Relaxed structures from a DFT study of a free-standing (-111) film of 5 cation layers cut from monoclinic (P21/c) Hf0.5Zr0.5O2; Hf and Zr in alternate planes, with 3 H2O taken up on each face per 44 Å² cell

They can include metastable forms, forms that only their symmetry keeps from distorting, and reference structures, such as a clean host or a free molecule. Many lattices were held, and may come from another functional. Learned potentials proposed many of the starting structures, and made any amorphous part.

A film (12 H, 10 Hf, 46 O and 10 Zr atoms), relaxed in r2SCAN+rVV10:
78
Lattice="6.7262 0 0 3.2387 6.5365 0 0 0 31.9" pbc="T T F"
H 1.821 1.087 7.032
H 4.869 4.178 6.985
O 4.203 4.869 7.116
H 4.753 5.724 7.208
H 5.276 0.032 7.391
H 3.909 0.787 7.366
O 4.908 0.931 7.405
O 2.338 0.486 7.58
H 8.208 3.816 7.633
O 8.348 4.452 8.338
O 5.592 3.508 8.908
O 0.124 0.102 9.151
O 3.357 2.409 9.349
Zr 3.634 4.457 9.317
Hf 5.367 1.522 9.565
Zr 2.051 0.85 9.748
O 7.237 6.486 9.837
Hf 7.032 4.464 10.047
O 7.347 2.308 10.341
O 5.109 5.36 10.569
O 2.292 4.544 10.873
O 5.128 1.885 11.557
O 2.345 1.114 11.948
O 6.84 4.242 12.165
Zr 7.092 2.028 12.468
O 3.412 6.527 12.606
Hf 5.348 5.65 12.744
Zr 8.835 4.97 12.882
O 4.062 4.069 13.013
Hf 3.846 2.043 13.155
O 7.32 6.395 13.472
O 1.88 2.958 13.683
O 5.78 2.145 14.047
O 5.137 6.044 14.728
O 9.085 5.248 15.109
O 3.607 1.834 15.301
Zr 7.102 6.164 15.62
O 6.907 4.121 15.734
Hf 2.119 3.24 15.882
Zr 5.595 2.572 16.048
O 0.829 1.669 16.173
Hf 3.846 6.18 16.316
O 4.086 3.99 16.629
O 5.37 0.561 16.844
O 5.79 6.266 17.197
O 1.908 3.631 17.878
O 5.85 2.851 18.269
O 3.612 5.967 18.457
Zr 3.862 3.765 18.783
O 3.673 1.723 18.896
Hf 5.607 0.842 19.046
Zr 2.367 0.162 19.187
O 7.561 5.803 19.302
Hf 7.346 3.78 19.468
O 0.857 1.582 19.765
O 5.383 4.693 20.005
O 2.559 3.901 20.37
O 5.399 1.236 21.048
O 2.615 0.445 21.377
O 7.073 3.51 21.588
Zr 0.674 1.342 21.893
O 3.732 5.845 22.095
Hf 5.66 4.954 22.177
Zr 2.336 4.29 22.378
Hf 4.078 1.344 22.61
O 4.375 3.379 22.567
O 7.573 5.714 22.779
O 2.127 2.296 23.038
O 6.039 1.328 23.607
H 6.143 1.975 24.309
O 5.39 5.3 24.319
H 9.192 5.827 24.547
O 2.809 4.917 24.562
H 3.81 5.034 24.584
H 2.97 0.067 24.691
O 3.507 0.93 24.78
H 2.832 1.611 24.915
H 5.919 4.707 24.862

A film (12 H, 10 Hf, 46 O and 10 Zr atoms), relaxed in r2SCAN+rVV10:
78
Lattice="6.7262 0 0 3.2387 6.5365 0 0 0 32.2" pbc="T T F"
H 1.822 1.093 7.042
H 4.874 4.183 6.998
O 4.207 4.872 7.126
H 4.755 5.727 7.217
H 5.278 0.035 7.402
H 3.912 0.792 7.375
O 4.912 0.935 7.415
O 2.34 0.493 7.589
H 8.212 3.822 7.642
O 8.352 4.455 8.35
O 5.595 3.512 8.917
O 0.128 0.106 9.162
Zr 3.637 4.46 9.329
O 3.361 2.413 9.362
Hf 5.371 1.526 9.575
Zr 2.055 0.853 9.757
O 7.239 6.49 9.846
Hf 7.035 4.468 10.057
O 7.35 2.312 10.352
O 5.112 5.364 10.58
O 2.295 4.549 10.884
O 5.131 1.887 11.567
O 2.347 1.118 11.959
O 6.842 4.247 12.176
Zr 7.095 2.031 12.479
O 3.415 6.531 12.618
Hf 5.35 5.654 12.756
Zr 8.837 4.975 12.893
O 4.064 4.072 13.022
Hf 3.848 2.047 13.164
O 7.321 6.399 13.484
O 1.882 2.963 13.692
O 5.782 2.15 14.056
O 5.137 6.047 14.74
O 9.086 5.251 15.118
O 3.608 1.838 15.309
Zr 7.103 6.168 15.632
O 6.908 4.126 15.752
Hf 2.121 3.244 15.886
Zr 5.597 2.571 16.058
O 0.829 1.674 16.177
Hf 3.843 6.187 16.328
O 4.09 3.995 16.635
O 5.37 0.566 16.853
O 5.787 6.278 17.207
O 1.917 3.622 17.884
O 5.847 2.854 18.279
O 3.61 5.967 18.468
Zr 3.867 3.769 18.779
O 3.677 1.73 18.92
Hf 5.602 0.844 19.083
Zr 2.368 0.172 19.196
O 7.556 5.8 19.302
Hf 7.348 3.778 19.463
O 0.86 1.582 19.764
O 5.379 4.701 20.012
O 2.565 3.917 20.373
O 5.412 1.209 21.082
O 2.601 0.455 21.396
O 7.071 3.482 21.56
Zr 0.676 1.346 21.901
Hf 5.672 4.927 22.145
O 3.746 5.836 22.16
Zr 2.347 4.291 22.358
O 4.385 3.378 22.611
Hf 4.042 1.332 22.692
O 7.566 5.682 22.715
O 2.114 2.334 23.053
O 6.074 1.29 23.641
H 6.136 1.96 24.329
O 5.58 5.182 24.344
H 9.393 6.199 24.317
O 2.748 5.252 24.622
H 6.07 6.066 24.61
O 3.578 0.808 24.695
H 4.679 5.159 24.707
H 2.942 1.454 25.019
H 8.712 5.141 25.202

A film (12 H, 10 Hf, 46 O and 10 Zr atoms), relaxed in r2SCAN+rVV10:
78
Lattice="6.7262 0 0 3.2387 6.5365 0 0 0 32.1" pbc="T T F"
H 1.823 1.087 7.025
H 4.87 4.178 6.983
O 4.204 4.869 7.112
H 4.755 5.723 7.203
H 5.28 0.035 7.384
H 3.912 0.789 7.359
O 4.912 0.934 7.399
O 2.34 0.489 7.574
H 8.211 3.82 7.628
O 8.351 4.452 8.336
O 5.594 3.51 8.903
O 0.126 0.104 9.148
O 3.36 2.411 9.346
Zr 3.636 4.459 9.315
Hf 5.369 1.524 9.56
Zr 2.054 0.852 9.743
O 7.238 6.488 9.831
Hf 7.034 4.466 10.043
O 7.349 2.31 10.337
O 5.111 5.363 10.566
O 2.294 4.547 10.87
O 5.13 1.885 11.553
O 2.347 1.116 11.944
O 6.841 4.245 12.162
Zr 7.094 2.029 12.464
O 3.414 6.529 12.605
Hf 5.349 5.652 12.741
Zr 8.836 4.972 12.88
O 4.063 4.071 13.007
Hf 3.847 2.045 13.151
O 7.321 6.397 13.47
O 1.881 2.961 13.68
O 5.781 2.149 14.042
O 5.137 6.043 14.726
O 9.085 5.249 15.107
O 3.608 1.836 15.298
Zr 7.102 6.166 15.618
O 6.907 4.124 15.735
Hf 2.119 3.242 15.88
Zr 5.596 2.571 16.043
O 0.828 1.671 16.164
Hf 3.845 6.184 16.314
O 4.088 3.992 16.626
O 5.37 0.564 16.84
O 5.789 6.274 17.195
O 1.909 3.627 17.877
O 5.85 2.85 18.264
O 3.61 5.968 18.454
Zr 3.868 3.766 18.774
O 3.675 1.727 18.906
Hf 5.606 0.843 19.05
Zr 2.366 0.163 19.188
O 7.56 5.803 19.297
Hf 7.34 3.781 19.464
O 0.858 1.581 19.763
O 5.38 4.696 19.997
O 2.56 3.913 20.365
O 5.41 1.237 21.051
O 2.601 0.454 21.381
O 7.079 3.494 21.579
Zr 0.68 1.347 21.898
Hf 5.681 4.942 22.195
O 3.741 5.848 22.165
Zr 2.353 4.288 22.349
Hf 4.07 1.336 22.613
O 4.369 3.374 22.563
O 7.605 5.727 22.687
O 2.124 2.311 23.066
O 6.045 1.322 23.635
H 6.122 2.057 24.253
O 5.651 5.146 24.285
H 9.401 6.109 24.357
O 2.689 5.159 24.63
O 3.515 0.798 24.735
H 4.796 4.967 24.693
H 6.283 6.389 24.655
H 2.791 1.416 24.908
H 8.587 5.059 25.117
